Relaxed surfaces of Ag2CdSiS4 (Pmn21)

Miller indices refer to the conventional cell with roughly a = 7.6 Å, b = 6.9 Å, c = 6.5 Å. A slab's termination, or an adsorbate's site, needn't be the most stable one. Unless it was free, the lattice is the bulk crystal's, which may come from another functional.

A (230) slab (24 Ag, 12 Cd, 48 S and 12 Si atoms), relaxed in r2SCAN+rVV10 with the first 46 atoms held:
96
Lattice="6.5816 0 0 0 26.7336 0 0 0 28.3172" pbc="T T F"
Si 3.407 12.185 11.246
S 4.084 14.214 11.247
Ag 3.284 5.414 11.273
S 1.283 12.2 11.269
S 0.793 18.69 11.279
Cd 0.132 21.164 11.355
S 4.175 21.284 11.551
S 0.884 8.679 12.787
Cd 3.423 8.8 12.983
S 4.084 11.274 13.058
S 0.793 15.749 13.091
Si 0.116 17.778 13.092
S 4.574 17.764 13.069
Ag 6.575 24.55 13.065
Ag 3.284 2.336 13.169
Ag 6.575 11.031 13.159
Si 3.407 22.322 13.236
S 4.084 24.351 13.237
S 0.793 2.093 13.269
Cd 0.132 4.567 13.345
Ag 3.284 15.551 13.262
S 1.283 22.337 13.259
S 4.175 4.688 13.54
S 0.884 18.816 14.777
Cd 3.423 18.936 14.972
S 4.084 21.411 15.048
Si 0.116 1.181 15.082
S 4.574 1.167 15.058
Ag 6.575 7.953 15.055
Ag 6.575 21.168 15.148
S 0.793 25.886 15.08
S 1.283 5.74 15.248
Si 3.407 5.726 15.225
S 4.084 7.754 15.227
Ag 3.284 12.472 15.159
S 0.793 12.23 15.259
Cd 0.132 14.704 15.334
Ag 3.284 25.688 15.252
S 4.175 14.824 15.53
S 0.884 2.219 16.766
Cd 3.423 2.34 16.962
S 4.084 4.814 17.038
S 4.574 11.304 17.048
Ag 6.575 18.09 17.044
S 0.793 9.289 17.07
Si 0.116 11.318 17.071
S 0.676 25.017 7.251
S 4.076 1.264 7.391
Ag 2.921 25.854 7.665
Cd 6.342 0.471 7.997
S 1.187 2.223 9.043
S 4.49 24.301 9.032
S 3.875 4.225 9.123
S 0.64 22.127 9.067
Si 0.056 24.161 9.109
Si 3.346 2.213 9.168
S 0.727 8.419 9.235
S 4.105 11.282 9.441
Ag 6.2 4.027 9.693
Ag 3.027 9.073 9.687
Ag 2.962 22.451 9.702
Cd 6.416 10.616 10.01
S 0.771 25.346 10.763
Ag 6.519 1.122 11.032
S 3.988 1.183 10.975
Cd 3.34 25.435 11.023
Si 0.119 7.603 11.108
S 4.572 7.618 11.077
S 0.821 5.599 11.162
Ag 6.409 14.078 11.614
Ag 3.093 19.083 11.664
Ag 6.384 4.421 16.653
Ag 3.118 9.425 16.703
S 1.281 15.886 17.24
Si 3.41 15.901 17.209
S 4.111 17.904 17.155
S 0.697 22.321 17.342
Ag 3.228 22.381 17.285
Cd 0.05 24.802 17.295
S 4.062 24.891 17.555
Cd 3.125 12.888 18.308
Ag 6.252 1.053 18.615
Ag 6.318 14.431 18.63
Ag 2.909 19.477 18.624
S 0.815 12.221 18.876
S 4.018 15.085 19.082
Si 0.055 21.291 19.149
S 3.931 1.376 19.25
S 0.584 19.278 19.194
Si 3.347 26.076 19.208
S 4.478 21.281 19.274
S 1.199 25.936 19.285
Cd 3.051 23.033 20.32
Ag 6.212 24.384 20.652
S 0.785 22.239 20.926
S 3.967 25.22 21.066

A (100) slab (8 Ag, 4 Cd, 16 S and 4 Si atoms), relaxed in r2SCAN+rVV10 with the first 12 atoms held:
32
Lattice="6.5816 0 0 0 7.0106 0 0 0 29.3964" pbc="T T F"
Cd 0.132 2.55 12.801
S 4.175 2.779 12.801
S 1.283 4.785 12.801
Si 3.407 4.758 12.801
S 4.084 5.823 14.528
Ag 3.284 1.229 14.609
Ag 6.575 5.781 14.787
S 0.793 1.187 14.868
S 4.574 2.225 16.595
Si 0.116 2.252 16.595
S 0.884 4.231 16.595
Cd 3.423 4.461 16.595
S 1.185 1.404 7.223
Ag 0.842 6.206 7.898
S 4.67 2.03 8.612
Si 0.208 2.177 8.865
S 0.923 4.211 9.131
Cd 3.382 3.905 9.524
Ag 3.404 1.25 10.739
S 0.853 1.259 10.744
Ag 0.026 5.902 10.855
S 4.097 5.789 11.055
S 0.806 1.222 18.342
Ag 3.317 1.108 18.541
Ag 0.113 5.761 18.658
S 4.144 5.752 18.653
Cd 0.091 3.105 19.872
S 4.214 2.799 20.265
Si 3.499 4.833 20.531
S 1.38 4.981 20.784
Ag 4.132 0.805 21.499
S 4.475 5.607 22.173

A (010) slab (12 Ag, 6 Cd, 24 S and 6 Si atoms), relaxed in r2SCAN+rVV10 with the first 16 atoms held:
48
Lattice="6.5816 0 0 0 7.5872 0 0 0 33.0573" pbc="T T F"
S 0.793 1.727 14.211
S 0.793 5.861 14.211
Ag 3.284 1.986 14.253
Ag 3.284 5.601 14.253
S 4.574 0 15.249
Si 0.116 0 15.276
Cd 0.132 3.794 15.573
S 4.175 3.794 15.803
S 0.884 0 17.255
Cd 3.423 0 17.484
S 1.283 3.794 17.809
Si 3.407 3.794 17.782
Ag 6.575 1.808 18.805
S 4.084 2.067 18.847
S 4.084 5.52 18.847
Ag 6.575 5.779 18.805
S 0.714 1.721 7.05
S 0.714 5.867 7.05
Ag 3.007 1.95 7.783
Ag 3.007 5.637 7.783
Si 0.137 0 8.174
S 4.572 0 8.193
Cd 0.278 3.794 8.48
S 4.28 3.794 8.849
S 0.916 0 10.174
Cd 3.469 0 10.478
S 1.322 3.794 10.796
Si 3.448 3.794 10.812
Ag 0.047 1.769 11.769
Ag 0.047 5.818 11.769
S 4.127 2.059 11.861
S 4.127 5.529 11.861
S 0.836 1.735 21.196
S 0.836 5.852 21.196
Ag 3.337 2.024 21.289
Ag 3.337 5.563 21.289
Si 0.158 0 22.246
S 4.613 0 22.262
Cd 0.178 3.794 22.579
S 4.206 3.794 22.884
S 0.99 0 24.209
Cd 3.569 0 24.577
S 1.281 3.794 24.865
Si 3.428 3.794 24.883
Ag 6.298 1.843 25.275
Ag 6.298 5.744 25.275
S 4.005 2.073 26.008
S 4.005 5.514 26.008
